Relaxed structures: Fm-3m NaCl(110) on P-4m2 CdZnTe2(100) [zincblende (110)]

4 cells of NaCl(110) on 3 of CdZnTe2(100), with [1-10] along [011]; the film is strained by −0.5% and −2.3% in the plane and +1.2% along its normal. The learned potential PET-MAD placed the film on the substrate, for up to three pairs of terminations. DFT then relaxed up to 6 Å on each side of the interface, with the rest of the substrate held and the rest of the film rigid, and the same atoms of each slab alone.

The interface (15 Cd, 40 Cl, 40 Na, 30 Te and 15 Zn atoms), relaxed in r2SCAN+rVV10:
140
Lattice="4.4305 6.3806 0 -8.861 6.3806 0 0 0 56" pbc="T T F"
Te -0.002 1.645 7.571
Te -4.432 8.025 7.571
Te -0.002 8.025 7.571
Zn -2.219 2.778 8.36
Zn -6.649 9.159 8.36
Zn -2.218 9.159 8.36
Cd 0.002 0.088 9.915
Cd -4.429 6.468 9.915
Cd 0.001 6.468 9.915
Te -2.216 4.718 10.085
Te 2.215 4.718 10.085
Te -2.216 11.098 10.085
Te 0 1.727 12.24
Zn -2.215 3.19 12.24
Zn 2.215 3.19 12.24
Te -4.431 8.108 12.24
Te 0 8.108 12.24
Zn -2.215 9.571 12.24
Cd 0 0 14.455
Te -2.215 4.653 14.455
Te 2.215 4.653 14.455
Cd -4.43 6.381 14.455
Cd 0 6.381 14.455
Te -2.215 11.034 14.455
Te 0 1.727 16.671
Zn -2.215 3.19 16.671
Zn 2.215 3.19 16.671
Te -4.431 8.108 16.671
Te 0 8.108 16.671
Zn -2.215 9.571 16.671
Cd 0 0 18.886
Te -2.215 4.653 18.886
Te 2.215 4.653 18.886
Cd -4.43 6.381 18.886
Cd 0 6.381 18.886
Te -2.215 11.034 18.886
Te 0 1.727 21.101
Zn -2.215 3.19 21.101
Zn 2.215 3.19 21.101
Te -4.431 8.108 21.101
Te 0 8.108 21.101
Zn -2.215 9.571 21.101
Cd -0.011 0.04 23.335
Te -2.193 4.674 23.289
Te 2.211 4.665 23.314
Cd -4.416 6.385 23.316
Cd 0.019 6.415 23.341
Te -2.212 11.063 23.268
Zn -2.097 9.569 25.427
Zn 2.204 3.192 25.512
Te -4.412 8.192 25.467
Te -0.044 1.76 25.599
Zn -2.273 3.324 25.553
Te 0.082 8.068 25.61
Cd -4.384 12.203 27.108
Cd -4.572 6.354 27.499
Te -2.285 4.789 27.718
Cd 0.107 6.209 27.748
Te -2.108 10.82 27.68
Te 2.226 4.411 27.863
Cl -5.211 7.167 30.216
Cl 0.827 7.3 30.194
Na 1.423 2.475 30.502
Na -1.32 9.043 30.471
Na -3.032 5.456 30.657
Na 3.188 5.7 30.653
Cl -0.824 3.898 30.786
Cl -3.5 10.538 30.824
Cl 0.076 0.88 32.47
Na -2.171 2.435 32.487
Cl -4.39 4.022 32.484
Na -6.563 5.677 32.46
Na 0.054 5.662 32.513
Cl -2.154 7.25 32.501
Na -4.389 8.799 32.534
Cl 2.266 4.053 32.598
Na 1.125 2.467 34.507
Na -3.274 5.643 34.501
Na 3.428 5.64 34.503
Cl -5.498 7.233 34.488
Cl 1.182 7.238 34.478
Na -1.051 8.832 34.502
Cl -1.08 4.06 34.555
Cl -3.242 10.424 34.56
Cl 0.056 0.859 36.502
Na -2.159 2.454 36.502
Cl -4.374 4.049 36.502
Cl 2.271 4.049 36.502
Na -6.59 5.644 36.502
Na 0.056 5.644 36.502
Cl -2.159 7.24 36.502
Na -4.374 8.835 36.502
Na 1.164 2.454 38.488
Cl -1.051 4.049 38.488
Na -3.267 5.644 38.488
Na 3.379 5.644 38.488
Cl -5.482 7.24 38.488
Cl 1.164 7.24 38.488
Na -1.051 8.835 38.488
Cl -3.267 10.43 38.488
Cl 0.056 0.859 40.475
Na -2.159 2.454 40.475
Cl -4.374 4.049 40.475
Cl 2.271 4.049 40.475
Na -6.59 5.644 40.475
Na 0.056 5.644 40.475
Cl -2.159 7.24 40.475
Na -4.374 8.835 40.475
Na 1.164 2.454 42.461
Cl -1.051 4.049 42.461
Na -3.267 5.644 42.461
Na 3.379 5.644 42.461
Cl -5.482 7.24 42.461
Cl 1.164 7.24 42.461
Na -1.051 8.835 42.461
Cl -3.267 10.43 42.461
Na -2.159 2.453 44.415
Na -6.59 5.644 44.415
Na 0.056 5.644 44.415
Na -4.374 8.834 44.415
Cl 0.059 0.859 44.464
Cl -4.372 4.05 44.464
Cl 2.274 4.05 44.464
Cl -2.156 7.24 44.464
Cl -1.046 4.048 46.401
Cl -5.476 7.238 46.401
Cl 1.169 7.238 46.401
Cl -3.261 10.428 46.401
Na 1.173 2.457 46.501
Na -3.258 5.647 46.501
Na 3.388 5.647 46.501
Na -1.043 8.838 46.501
Na -2.156 2.45 48.241
Na -6.586 5.641 48.241
Na 0.06 5.641 48.241
Na -4.371 8.831 48.241
Cl 0.066 0.859 48.452
Cl -4.365 4.049 48.452
Cl 2.281 4.049 48.452
Cl -2.149 7.239 48.452

The strained slab of Fm-3m NaCl(110) alone (40 Cl and 40 Na atoms), relaxed in r2SCAN+rVV10:
80
Lattice="4.4305 6.3806 0 -8.861 6.3806 0 0 0 32" pbc="T T F"
Cl -1.04 4.052 7.03
Cl -5.473 7.241 7.029
Cl 1.169 7.247 7.035
Cl -3.262 10.434 7.035
Na 1.17 2.455 7.235
Na -3.261 5.646 7.235
Na 3.379 5.649 7.238
Na -1.05 8.84 7.238
Na -2.15 2.462 8.975
Na -6.584 5.648 8.973
Na 0.061 5.649 8.973
Na -4.371 8.838 8.973
Cl 0.062 0.864 9.081
Cl -4.366 4.054 9.081
Cl 2.275 4.053 9.081
Cl -2.154 7.242 9.081
Cl -1.047 4.053 11.021
Cl -5.479 7.243 11.019
Cl 1.168 7.243 11.022
Cl -3.262 10.432 11.021
Na 1.169 2.457 11.066
Na -3.262 5.649 11.067
Na 3.385 5.647 11.067
Na -1.046 8.838 11.066
Cl 0.059 0.862 13.021
Na -2.157 2.458 13.021
Cl -4.372 4.053 13.021
Cl 2.274 4.053 13.021
Na -6.587 5.648 13.021
Na 0.059 5.648 13.021
Cl -2.157 7.243 13.021
Na -4.372 8.838 13.021
Na 1.166 2.458 15.007
Cl -1.049 4.053 15.007
Na -3.264 5.648 15.007
Na 3.382 5.648 15.007
Cl -5.479 7.243 15.007
Cl 1.166 7.243 15.007
Na -1.049 8.838 15.007
Cl -3.264 10.433 15.007
Cl 0.059 0.862 16.993
Na -2.157 2.458 16.993
Cl -4.372 4.053 16.993
Cl 2.274 4.053 16.993
Na -6.587 5.648 16.993
Na 0.059 5.648 16.993
Cl -2.157 7.243 16.993
Na -4.372 8.838 16.993
Na 1.166 2.458 18.98
Cl -1.049 4.053 18.98
Na -3.264 5.648 18.98
Na 3.382 5.648 18.98
Cl -5.479 7.243 18.98
Cl 1.166 7.243 18.98
Na -1.049 8.838 18.98
Cl -3.264 10.433 18.98
Na -2.157 2.457 20.933
Na -6.587 5.647 20.933
Na 0.059 5.647 20.933
Na -4.372 8.837 20.933
Cl 0.061 0.863 20.983
Cl -4.369 4.053 20.983
Cl 2.277 4.053 20.983
Cl -2.154 7.243 20.983
Cl -1.044 4.051 22.92
Cl -5.474 7.241 22.92
Cl 1.172 7.241 22.92
Cl -3.259 10.432 22.92
Na 1.175 2.46 23.02
Na -3.255 5.651 23.02
Na 3.39 5.651 23.02
Na -1.04 8.841 23.02
Na -2.153 2.454 24.76
Na -6.584 5.644 24.76
Na 0.062 5.644 24.76
Na -4.368 8.834 24.76
Cl 0.068 0.862 24.971
Cl -4.362 4.052 24.971
Cl 2.284 4.052 24.971
Cl -2.147 7.243 24.971

The interface (15 Cd, 40 Cl, 40 Na, 30 Te and 15 Zn atoms), relaxed in r2SCAN+rVV10:
140
Lattice="4.4305 6.3806 0 -8.861 6.3806 0 0 0 56" pbc="T T F"
Te -2.219 4.465 7.511
Te 2.211 4.465 7.511
Te -2.219 10.846 7.511
Cd -4.434 5.92 8.231
Cd -0.004 5.92 8.231
Cd -4.434 12.3 8.231
Zn -2.218 3.23 9.817
Zn 2.213 3.23 9.817
Zn -2.218 9.61 9.817
Te -0.003 1.747 9.877
Te -4.434 8.128 9.877
Te -0.003 8.128 9.877
Cd 0 0 12.081
Te -2.215 4.653 12.081
Te 2.215 4.653 12.081
Cd -4.43 6.381 12.081
Cd 0 6.381 12.081
Te -2.215 11.034 12.081
Te 0 1.727 14.296
Zn -2.215 3.19 14.296
Zn 2.215 3.19 14.296
Te -4.431 8.108 14.296
Te 0 8.108 14.296
Zn -2.215 9.571 14.296
Cd 0 0 16.511
Te -2.215 4.653 16.511
Te 2.215 4.653 16.511
Cd -4.43 6.381 16.511
Cd 0 6.381 16.511
Te -2.215 11.034 16.511
Te 0 1.727 18.726
Zn -2.215 3.19 18.726
Zn 2.215 3.19 18.726
Te -4.431 8.108 18.726
Te 0 8.108 18.726
Zn -2.215 9.571 18.726
Cd 0 0 20.942
Te -2.215 4.653 20.942
Te 2.215 4.653 20.942
Cd -4.43 6.381 20.942
Cd 0 6.381 20.942
Te -2.215 11.034 20.942
Zn -2.228 3.173 23.13
Zn -6.636 9.532 23.088
Te 0.001 1.713 23.164
Te -4.42 8.076 23.19
Te -0.024 8.091 23.181
Zn -2.223 9.584 23.171
Te 2.212 4.794 25.166
Te -2.275 4.631 25.365
Cd -8.763 6.389 25.421
Cd -0.082 6.385 25.425
Te -2.177 10.993 25.428
Cd -4.482 6.44 25.505
Zn -6.675 9.263 26.857
Zn -2.197 2.616 27.027
Zn -2.168 9.445 27.61
Te 0.097 1.617 27.707
Te -4.511 8.168 27.71
Te 0 7.882 27.802
Cl -1.814 10.563 29.704
Na -3.792 12.273 30.453
Cl 1.027 4.021 30.588
Na -1.063 5.711 30.599
Na -5.604 8.756 30.631
Na 0.788 8.926 30.671
Cl -3.337 7.123 30.812
Cl 2.901 7.343 30.782
Na -0.195 2.503 32.502
Cl -2.439 4.105 32.54
Cl -6.845 7.213 32.503
Cl -4.587 10.48 32.519
Na 1.991 5.641 32.569
Na -4.588 5.743 32.645
Cl -0.215 7.336 32.634
Na -2.456 8.85 32.587
Na -5.758 8.889 34.533
Cl -1.298 10.472 34.519
Na -3.53 12.068 34.546
Cl 0.89 4.084 34.567
Na -1.323 5.695 34.559
Cl -3.54 7.305 34.632
Cl 3.139 7.275 34.592
Na 0.949 8.874 34.573
Na -0.201 2.5 36.555
Cl -2.416 4.095 36.555
Na -4.632 5.69 36.555
Na 2.014 5.69 36.555
Cl -6.847 7.285 36.555
Cl -0.201 7.285 36.555
Na -2.416 8.88 36.555
Cl -4.632 10.476 36.555
Cl 0.907 4.095 38.541
Na -1.309 5.69 38.541
Cl -3.524 7.285 38.541
Cl 3.122 7.285 38.541
Na -5.739 8.88 38.541
Na 0.907 8.88 38.541
Cl -1.309 10.476 38.541
Na -3.524 12.071 38.541
Na -0.201 2.5 40.528
Cl -2.416 4.095 40.528
Na -4.632 5.69 40.528
Na 2.014 5.69 40.528
Cl -6.847 7.285 40.528
Cl -0.201 7.285 40.528
Na -2.416 8.88 40.528
Cl -4.632 10.476 40.528
Cl 0.907 4.095 42.514
Na -1.309 5.69 42.514
Cl -3.524 7.285 42.514
Cl 3.122 7.285 42.514
Na -5.739 8.88 42.514
Na 0.907 8.88 42.514
Cl -1.309 10.476 42.514
Na -3.524 12.071 42.514
Na -0.201 2.499 44.468
Cl -2.414 4.095 44.517
Na -4.632 5.689 44.468
Na 2.014 5.689 44.468
Cl -6.844 7.286 44.517
Cl -0.199 7.286 44.517
Na -2.416 8.88 44.468
Cl -4.629 10.476 44.517
Cl 0.912 4.093 46.454
Cl -3.518 7.284 46.454
Cl 3.127 7.284 46.454
Cl -1.303 10.474 46.454
Na -1.3 5.693 46.554
Na -5.73 8.883 46.554
Na 0.915 8.883 46.554
Na -3.515 12.074 46.554
Na -0.198 2.496 48.294
Na -4.628 5.686 48.294
Na 2.018 5.686 48.294
Na -2.413 8.877 48.294
Cl -2.407 4.095 48.505
Cl -6.837 7.285 48.505
Cl -0.192 7.285 48.505
Cl -4.622 10.475 48.505
